Relaxed structures from a DFT study of SiBr(CH3)3 adsorbed on Mo(110)

They can include metastable forms and reference structures, such as a clean host or a free molecule. Learned potentials proposed many of the starting structures, and made any amorphous part.

A slab (BrC3H9Mo64Si), relaxed in rev-vdW-DF2 with the first 32 atoms held:
78
Lattice="10.9074 0 0 -3.6358 10.2836 0 0 0 27.5" pbc="T T F"
Mo 0 0 6
Mo 2.727 0 6
Mo 5.454 0 6
Mo 8.181 0 6
Mo -0.909 2.571 6
Mo 1.818 2.571 6
Mo 4.545 2.571 6
Mo 7.272 2.571 6
Mo -1.818 5.142 6
Mo 0.909 5.142 6
Mo 3.636 5.142 6
Mo 6.363 5.142 6
Mo -2.727 7.713 6
Mo 0 7.713 6
Mo 2.727 7.713 6
Mo 5.454 7.713 6
Mo 0.909 1.285 8.226
Mo 3.636 1.285 8.226
Mo 6.363 1.285 8.226
Mo 9.089 1.285 8.226
Mo 0 3.856 8.226
Mo 2.727 3.856 8.226
Mo 5.454 3.856 8.226
Mo 8.181 3.856 8.226
Mo -0.909 6.427 8.226
Mo 1.818 6.427 8.226
Mo 4.545 6.427 8.226
Mo 7.272 6.427 8.226
Mo -1.818 8.998 8.226
Mo 0.909 8.998 8.226
Mo 3.636 8.998 8.226
Mo 6.363 8.998 8.226
Mo 0.001 0.001 10.466
Mo 2.73 -0.001 10.461
Mo 5.451 0.001 10.461
Mo -0.909 2.571 10.464
Mo 1.822 2.563 10.459
Mo 4.538 2.575 10.464
Mo 7.27 2.572 10.46
Mo 0.917 5.142 10.474
Mo 3.63 5.141 10.475
Mo 6.366 5.14 10.452
Mo 9.085 5.145 10.45
Mo -2.726 7.713 10.46
Mo 0.006 7.71 10.461
Mo 2.725 7.719 10.463
Mo 5.454 7.712 10.466
Mo 4.544 10.282 10.467
Mo 0.912 1.269 12.602
Mo 3.628 1.293 12.605
Mo 6.363 1.285 12.601
Mo 9.087 1.28 12.604
Mo -0.033 3.839 12.559
Mo 2.771 3.836 12.646
Mo 5.477 3.859 12.603
Mo 8.165 3.86 12.603
Mo -0.926 6.423 12.602
Mo 4.585 6.446 12.563
Mo 7.288 6.427 12.604
Mo 1.762 6.454 12.649
Mo -1.819 9.002 12.599
Mo 0.916 8.991 12.606
Mo 3.634 9.015 12.603
Mo 6.366 9.006 12.607
Br 2.538 5.276 15.05
H -0.175 2.924 15.416
H -1.092 5.884 15.448
H -0.147 7.12 16.324
C 0.294 3.076 16.404
C -0.539 6.094 16.379
H 1.148 2.387 16.483
Si 0.808 4.844 16.656
H -0.452 2.8 17.169
H -1.26 6.039 17.213
C 1.752 5.125 18.244
H 2.608 4.441 18.329
H 2.124 6.157 18.31
H 1.086 4.947 19.104

A slab (BrC3H9Mo64Si), relaxed in rev-vdW-DF2 with the first 32 atoms held:
78
Lattice="10.9074 0 0 -3.6358 10.2836 0 0 0 27.5" pbc="T T F"
Mo 0 0 6
Mo 2.727 0 6
Mo 5.454 0 6
Mo 8.181 0 6
Mo -0.909 2.571 6
Mo 1.818 2.571 6
Mo 4.545 2.571 6
Mo 7.272 2.571 6
Mo -1.818 5.142 6
Mo 0.909 5.142 6
Mo 3.636 5.142 6
Mo 6.363 5.142 6
Mo -2.727 7.713 6
Mo 0 7.713 6
Mo 2.727 7.713 6
Mo 5.454 7.713 6
Mo 0.909 1.285 8.226
Mo 3.636 1.285 8.226
Mo 6.363 1.285 8.226
Mo 9.089 1.285 8.226
Mo 0 3.856 8.226
Mo 2.727 3.856 8.226
Mo 5.454 3.856 8.226
Mo 8.181 3.856 8.226
Mo -0.909 6.427 8.226
Mo 1.818 6.427 8.226
Mo 4.545 6.427 8.226
Mo 7.272 6.427 8.226
Mo -1.818 8.998 8.226
Mo 0.909 8.998 8.226
Mo 3.636 8.998 8.226
Mo 6.363 8.998 8.226
Mo 2.726 0 10.466
Mo 5.453 -0.001 10.467
Mo 10.905 0.003 10.452
Mo -0.905 2.568 10.45
Mo 1.818 2.572 10.46
Mo 4.545 2.572 10.466
Mo 7.272 2.571 10.464
Mo -1.82 5.15 10.474
Mo 0.904 5.147 10.461
Mo 3.634 5.144 10.461
Mo 6.354 5.143 10.459
Mo -2.726 7.707 10.475
Mo 0.006 7.713 10.463
Mo 2.728 7.71 10.461
Mo 5.46 7.708 10.464
Mo 4.546 10.282 10.46
Mo 0.903 1.301 12.604
Mo 3.642 1.291 12.607
Mo 6.358 1.281 12.604
Mo 9.098 1.272 12.603
Mo 0.001 3.84 12.602
Mo 8.175 3.82 12.56
Mo 2.73 3.857 12.599
Mo 5.437 3.854 12.601
Mo -0.866 6.383 12.65
Mo 1.808 6.431 12.606
Mo 4.554 6.423 12.605
Mo 7.237 6.462 12.645
Mo -1.814 9.043 12.563
Mo 0.925 9.001 12.604
Mo 3.636 8.998 12.601
Mo 6.357 9.022 12.602
Br -2.244 6.724 15.05
H 7.367 3.362 15.39
H -0.441 3.54 15.479
C 7.325 3.862 16.374
C -0.461 4.116 16.42
H 6.383 4.429 16.424
H 0.369 4.837 16.401
Si 8.803 4.951 16.659
H 7.301 3.072 17.144
H -0.291 3.407 17.248
C 8.7 5.933 18.246
H 7.76 6.498 18.307
H -1.37 6.64 18.335
H 8.742 5.245 19.106

A slab (BrC3H9Mo64Si), relaxed in rev-vdW-DF2 with the first 32 atoms held:
78
Lattice="10.9074 0 0 -3.6358 10.2836 0 0 0 27.5" pbc="T T F"
Mo 0 0 6
Mo 2.727 0 6
Mo 5.454 0 6
Mo 8.181 0 6
Mo -0.909 2.571 6
Mo 1.818 2.571 6
Mo 4.545 2.571 6
Mo 7.272 2.571 6
Mo -1.818 5.142 6
Mo 0.909 5.142 6
Mo 3.636 5.142 6
Mo 6.363 5.142 6
Mo -2.727 7.713 6
Mo 0 7.713 6
Mo 2.727 7.713 6
Mo 5.454 7.713 6
Mo 0.909 1.285 8.226
Mo 3.636 1.285 8.226
Mo 6.363 1.285 8.226
Mo 9.089 1.285 8.226
Mo 0 3.856 8.226
Mo 2.727 3.856 8.226
Mo 5.454 3.856 8.226
Mo 8.181 3.856 8.226
Mo -0.909 6.427 8.226
Mo 1.818 6.427 8.226
Mo 4.545 6.427 8.226
Mo 7.272 6.427 8.226
Mo -1.818 8.998 8.226
Mo 0.909 8.998 8.226
Mo 3.636 8.998 8.226
Mo 6.363 8.998 8.226
Mo 0 0.002 10.46
Mo 2.727 0.001 10.466
Mo 5.455 0.002 10.465
Mo 1.816 2.572 10.46
Mo 4.543 2.573 10.462
Mo 7.271 2.568 10.455
Mo 9.988 2.578 10.47
Mo -1.818 5.14 10.465
Mo 0.911 5.14 10.461
Mo 3.636 5.143 10.457
Mo 6.373 5.135 10.472
Mo -0.002 7.71 10.466
Mo 2.728 7.713 10.463
Mo 5.456 7.711 10.46
Mo 8.178 7.713 10.465
Mo 4.548 10.282 10.461
Mo 0.912 1.284 12.602
Mo 3.63 1.284 12.601
Mo 6.354 1.27 12.588
Mo 9.087 1.277 12.586
Mo 5.44 3.85 12.581
Mo 0.02 3.862 12.591
Mo 2.724 3.858 12.601
Mo -0.891 6.449 12.582
Mo 1.829 6.43 12.603
Mo 4.541 6.43 12.601
Mo 7.265 6.45 12.593
Mo -1.817 9.009 12.604
Mo 0.911 9.002 12.608
Mo 3.639 8.993 12.6
Mo 6.364 9.002 12.604
Mo 8.191 3.854 12.68
H 5.009 3.111 15.399
Br 8.378 4.346 15.377
H 7.32 0.967 15.452
C 5.281 3.438 16.419
C 7.519 1.261 16.497
H 5.077 4.515 16.501
H 8.585 1.079 16.7
Si 7.056 3.036 16.807
H 6.921 0.601 17.148
H 4.617 2.903 17.119
C 7.583 3.639 18.495
H 7.379 4.712 18.619
H 8.655 3.468 18.664
H 7.023 3.094 19.273

A slab (BrC3H9Mo64Si), relaxed in rev-vdW-DF2 with the first 32 atoms held:
78
Lattice="10.9074 0 0 -3.6358 10.2836 0 0 0 27.5" pbc="T T F"
Mo 0 0 6
Mo 2.727 0 6
Mo 5.454 0 6
Mo 8.181 0 6
Mo -0.909 2.571 6
Mo 1.818 2.571 6
Mo 4.545 2.571 6
Mo 7.272 2.571 6
Mo -1.818 5.142 6
Mo 0.909 5.142 6
Mo 3.636 5.142 6
Mo 6.363 5.142 6
Mo -2.727 7.713 6
Mo 0 7.713 6
Mo 2.727 7.713 6
Mo 5.454 7.713 6
Mo 0.909 1.285 8.226
Mo 3.636 1.285 8.226
Mo 6.363 1.285 8.226
Mo 9.089 1.285 8.226
Mo 0 3.856 8.226
Mo 2.727 3.856 8.226
Mo 5.454 3.856 8.226
Mo 8.181 3.856 8.226
Mo -0.909 6.427 8.226
Mo 1.818 6.427 8.226
Mo 4.545 6.427 8.226
Mo 7.272 6.427 8.226
Mo -1.818 8.998 8.226
Mo 0.909 8.998 8.226
Mo 3.636 8.998 8.226
Mo 6.363 8.998 8.226
Mo 2.72 0.004 10.464
Mo 5.452 0.001 10.46
Mo 8.181 0.001 10.464
Mo -0.901 2.571 10.474
Mo 1.812 2.57 10.475
Mo 4.548 2.569 10.452
Mo 7.268 2.574 10.45
Mo -1.812 5.139 10.461
Mo 0.907 5.148 10.463
Mo 3.636 5.141 10.466
Mo 6.364 5.142 10.46
Mo -2.724 7.712 10.461
Mo -0.003 7.714 10.461
Mo 2.726 7.712 10.467
Mo 5.454 7.714 10.466
Mo -3.632 10.276 10.459
Mo 0.953 1.265 12.645
Mo 3.66 1.288 12.603
Mo 6.347 1.289 12.603
Mo 9.057 1.268 12.56
Mo -0.056 3.883 12.649
Mo 2.768 3.875 12.563
Mo 5.47 3.856 12.604
Mo 8.165 3.852 12.602
Mo -0.902 6.42 12.606
Mo 1.816 6.444 12.603
Mo 4.548 6.436 12.607
Mo 7.27 6.431 12.599
Mo -1.825 9.005 12.605
Mo 0.909 8.998 12.601
Mo 3.633 8.992 12.604
Mo 6.366 8.982 12.601
Br 0.725 2.708 15.048
H 8.874 0.398 15.405
H 8.021 3.378 15.466
C 9.356 0.531 16.389
C 8.579 3.565 16.399
H 8.99 4.584 16.357
H 6.562 10.11 16.452
Si 9.904 2.286 16.657
H 8.613 0.26 17.159
H 7.859 3.512 17.234
C -0.047 2.531 18.243
H 0.795 1.829 18.317
H 0.347 3.555 18.318
H -0.712 2.358 19.104

A slab (BrC3H9Mo64Si), relaxed in rev-vdW-DF2 with the first 32 atoms held:
78
Lattice="10.9074 0 0 -3.6358 10.2836 0 0 0 27.5" pbc="T T F"
Mo 0 0 6
Mo 2.727 0 6
Mo 5.454 0 6
Mo 8.181 0 6
Mo -0.909 2.571 6
Mo 1.818 2.571 6
Mo 4.545 2.571 6
Mo 7.272 2.571 6
Mo -1.818 5.142 6
Mo 0.909 5.142 6
Mo 3.636 5.142 6
Mo 6.363 5.142 6
Mo -2.727 7.713 6
Mo 0 7.713 6
Mo 2.727 7.713 6
Mo 5.454 7.713 6
Mo 0.909 1.285 8.226
Mo 3.636 1.285 8.226
Mo 6.363 1.285 8.226
Mo 9.089 1.285 8.226
Mo 0 3.856 8.226
Mo 2.727 3.856 8.226
Mo 5.454 3.856 8.226
Mo 8.181 3.856 8.226
Mo -0.909 6.427 8.226
Mo 1.818 6.427 8.226
Mo 4.545 6.427 8.226
Mo 7.272 6.427 8.226
Mo -1.818 8.998 8.226
Mo 0.909 8.998 8.226
Mo 3.636 8.998 8.226
Mo 6.363 8.998 8.226
Mo 0.001 0 10.465
Mo 5.451 0.002 10.462
Mo -0.908 2.573 10.465
Mo 1.821 2.57 10.462
Mo 4.546 2.572 10.458
Mo 7.271 2.572 10.464
Mo 0.907 5.14 10.455
Mo 3.626 5.149 10.472
Mo 6.36 5.144 10.46
Mo 9.087 5.144 10.461
Mo -2.725 7.714 10.46
Mo 0.01 7.705 10.47
Mo 2.726 7.712 10.465
Mo 5.455 7.711 10.465
Mo -0.907 10.282 10.46
Mo 4.543 10.281 10.466
Mo 0.91 1.28 12.601
Mo 3.638 1.284 12.601
Mo 6.362 1.297 12.603
Mo 9.092 1.289 12.608
Mo -0.011 3.843 12.588
Mo 2.725 3.842 12.582
Mo 5.457 3.854 12.601
Mo 8.174 3.858 12.6
Mo -0.917 6.422 12.585
Mo 4.568 6.43 12.592
Mo 7.274 6.429 12.603
Mo -1.82 9 12.602
Mo 0.907 9.02 12.591
Mo 3.651 9.022 12.582
Mo 6.373 9.002 12.604
Mo 1.816 6.436 12.68
H 1.948 3.239 15.423
Br 2.186 6.807 15.378
H -0.763 4.843 15.46
C 2.172 3.59 16.446
H 3.263 3.695 16.542
C -0.542 5.136 16.501
H -1.012 6.114 16.683
Si 1.29 5.186 16.819
H 1.834 2.806 17.143
H -1.016 4.393 17.164
C 1.717 5.874 18.503
H 2.804 5.974 18.631
H 1.257 6.86 18.661
H 1.343 5.194 19.285
